Relaxed surfaces of KTaB2O6 (Pmn21)

Miller indices refer to the conventional cell with roughly a = 7.5 Å, b = 4.0 Å, c = 9.5 Å. A slab's termination, or an adsorbate's site, needn't be the most stable one. Unless it was free, the lattice is the bulk crystal's, which may come from another functional.

A (010) slab (8 B, 4 K, 24 O and 4 Ta atoms), relaxed in r2SCAN with the first 14 atoms held:
40
Lattice="7.429 0 0 0 9.2846 0 0 0 24.6194" pbc="T T F"
O 1.362 4.109 10.895
O 6.067 4.109 10.895
O 1.419 6.923 10.978
O 6.01 6.923 10.978
Ta 0 5.582 11.088
O 3.714 0.934 11.69
K 0 9.224 12.201
K 3.714 4.582 12.419
O 0 5.576 12.93
Ta 3.714 0.94 13.531
O 2.295 2.28 13.642
O 5.134 2.28 13.642
O 2.353 8.751 13.724
O 5.076 8.751 13.724
O 3.714 0.884 7.689
K 0 0.316 8.452
Ta 3.714 0.944 9.432
O 2.261 2.238 9.721
O 5.168 2.238 9.721
O 2.328 8.743 9.767
O 5.101 8.743 9.767
O 0 2.226 10.288
B 1.25 2.871 10.324
B 6.179 2.871 10.324
B 2.491 7.618 10.485
B 4.938 7.618 10.485
O 3.714 7.066 10.813
O 0 2.423 13.807
B 1.224 2.976 14.134
B 6.205 2.976 14.134
O 3.714 6.868 14.331
B 2.465 7.514 14.295
B 4.964 7.514 14.295
O 1.386 4.101 14.853
O 6.043 4.101 14.853
O 1.454 6.881 14.899
O 5.975 6.881 14.899
Ta 0 5.587 15.187
K 3.714 4.958 16.167
O 0 5.526 16.931

A (010) slab (8 B, 4 K, 24 O and 4 Ta atoms), relaxed in r2SCAN with the first 22 atoms held:
40
Lattice="7.429 0 0 0 9.2846 0 0 0 24.6194" pbc="T T F"
O 3.714 0.884 6.439
K 0 0.316 7.202
Ta 3.714 0.944 8.182
O 2.261 2.238 8.471
O 5.168 2.238 8.471
O 2.328 8.743 8.517
O 5.101 8.743 8.517
O 0 2.226 9.038
B 1.25 2.871 9.074
B 6.179 2.871 9.074
B 2.491 7.618 9.235
B 4.938 7.618 9.235
O 1.362 4.109 9.645
O 6.067 4.109 9.645
O 3.714 7.066 9.563
O 1.419 6.923 9.728
O 6.01 6.923 9.728
Ta 0 5.582 9.838
O 3.714 0.934 10.44
K 0 9.224 10.951
K 3.714 4.582 11.169
O 0 5.576 11.68
Ta 3.714 0.937 12.203
O 2.344 2.245 12.596
O 5.085 2.245 12.596
O 0 2.384 12.653
O 2.39 8.822 12.66
O 5.039 8.822 12.66
B 1.23 2.943 12.99
B 6.199 2.943 12.99
O 3.714 6.896 13.195
B 2.475 7.555 13.163
B 4.954 7.555 13.163
O 1.372 4.109 13.644
O 6.057 4.109 13.644
O 1.437 6.898 13.683
O 5.992 6.898 13.683
Ta 0 5.596 13.981
K 3.714 4.864 14.943
O 0 5.531 15.721

A (010) slab with NH3 added as an adsorbate (8 B, 3 H, 4 K, 1 N, 24 O and 4 Ta atoms), relaxed in r2SCAN with the first 22 atoms held:
44
Lattice="7.429 0 0 0 9.2846 0 0 0 24.6194" pbc="T T F"
O 3.714 0.884 6.439
K 0 0.316 7.202
Ta 3.714 0.944 8.182
O 2.261 2.238 8.471
O 5.168 2.238 8.471
O 2.328 8.743 8.517
O 5.101 8.743 8.517
O 0 2.226 9.038
B 1.25 2.871 9.074
B 6.179 2.871 9.074
B 2.491 7.618 9.235
B 4.938 7.618 9.235
O 1.362 4.109 9.645
O 6.067 4.109 9.645
O 3.714 7.066 9.563
O 1.419 6.923 9.728
O 6.01 6.923 9.728
Ta 0 5.582 9.838
O 3.714 0.934 10.44
K 0 9.224 10.951
K 3.714 4.582 11.169
O 0 5.576 11.68
Ta 3.541 0.903 12.213
O 1.938 2.028 12.306
O 2.363 8.584 12.417
O 7.068 2.368 12.573
O 4.706 2.413 12.724
O 5.017 8.92 12.682
B 0.94 2.81 12.825
B 5.91 3.015 12.991
B 2.581 7.389 13.021
O 3.883 6.864 13.129
B 5.063 7.631 13.125
O 1.215 3.913 13.555
O 5.919 4.214 13.62
O 1.63 6.656 13.624
O 6.166 7.049 13.626
Ta 0.001 5.559 13.904
N 3.165 0.896 14.671
K 3.491 4.845 14.797
H 2.62 1.715 14.915
H 2.621 0.094 14.971
H 4.023 0.91 15.211
O 0.083 5.501 15.651

A (010) slab with NH3 added as an adsorbate (8 B, 3 H, 4 K, 1 N, 24 O and 4 Ta atoms), relaxed in r2SCAN with the first 22 atoms held:
44
Lattice="7.429 0 0 0 9.2846 0 0 0 24.6194" pbc="T T F"
O 3.714 0.884 6.439
K 0 0.316 7.202
Ta 3.714 0.944 8.182
O 2.261 2.238 8.471
O 5.168 2.238 8.471
O 2.328 8.743 8.517
O 5.101 8.743 8.517
O 0 2.226 9.038
B 1.25 2.871 9.074
B 6.179 2.871 9.074
B 2.491 7.618 9.235
B 4.938 7.618 9.235
O 1.362 4.109 9.645
O 6.067 4.109 9.645
O 3.714 7.066 9.563
O 1.419 6.923 9.728
O 6.01 6.923 9.728
Ta 0 5.582 9.838
O 3.714 0.934 10.44
K 0 9.224 10.951
K 3.714 4.582 11.169
O 0 5.576 11.68
Ta 3.574 0.915 12.201
O 2.004 2.042 12.42
O 7.108 2.342 12.628
O 2.379 8.682 12.637
O 5.007 8.923 12.697
O 4.741 2.363 12.781
B 0.969 2.814 12.895
B 5.944 2.994 13.027
B 2.576 7.439 13.171
B 5.049 7.639 13.176
O 3.864 6.896 13.252
O 1.21 3.952 13.567
O 5.928 4.215 13.593
O 6.173 7.055 13.606
O 1.594 6.683 13.672
Ta 7.422 5.569 13.921
K 3.474 4.753 14.962
O 0.008 5.484 15.673
H 6.03 4.682 16.754
N 5.18 4.28 17.163
H 5.409 3.322 17.401
H 5.043 4.754 18.049

A (010) slab (8 B, 4 K, 24 O and 4 Ta atoms), relaxed in r2SCAN with the first 22 atoms held:
40
Lattice="7.429 0 0 0 9.2846 0 0 0 24.6194" pbc="T T F"
O 3.714 0.884 6.439
K 0 0.316 7.202
Ta 3.714 0.944 8.182
O 2.261 2.238 8.471
O 5.168 2.238 8.471
O 2.328 8.743 8.517
O 5.101 8.743 8.517
O 0 2.226 9.038
B 1.25 2.871 9.074
B 6.179 2.871 9.074
B 2.491 7.618 9.235
B 4.938 7.618 9.235
O 1.362 4.109 9.645
O 6.067 4.109 9.645
O 3.714 7.066 9.563
O 1.419 6.923 9.728
O 6.01 6.923 9.728
Ta 0 5.582 9.838
O 3.714 0.934 10.44
K 0 9.224 10.951
K 3.714 4.582 11.169
O 0 5.576 11.68
Ta 3.578 0.921 12.202
O 2.007 2.047 12.426
O 7.112 2.357 12.634
O 2.388 8.687 12.641
O 5.017 8.935 12.693
O 4.743 2.374 12.784
B 0.975 2.822 12.905
B 5.946 3.004 13.036
B 2.587 7.445 13.174
B 5.064 7.654 13.18
O 3.88 6.909 13.261
O 1.223 3.955 13.582
O 5.924 4.22 13.615
O 6.187 7.072 13.61
O 1.612 6.678 13.669
Ta 7.427 5.576 13.935
K 3.481 4.793 14.909
O 0.024 5.506 15.677
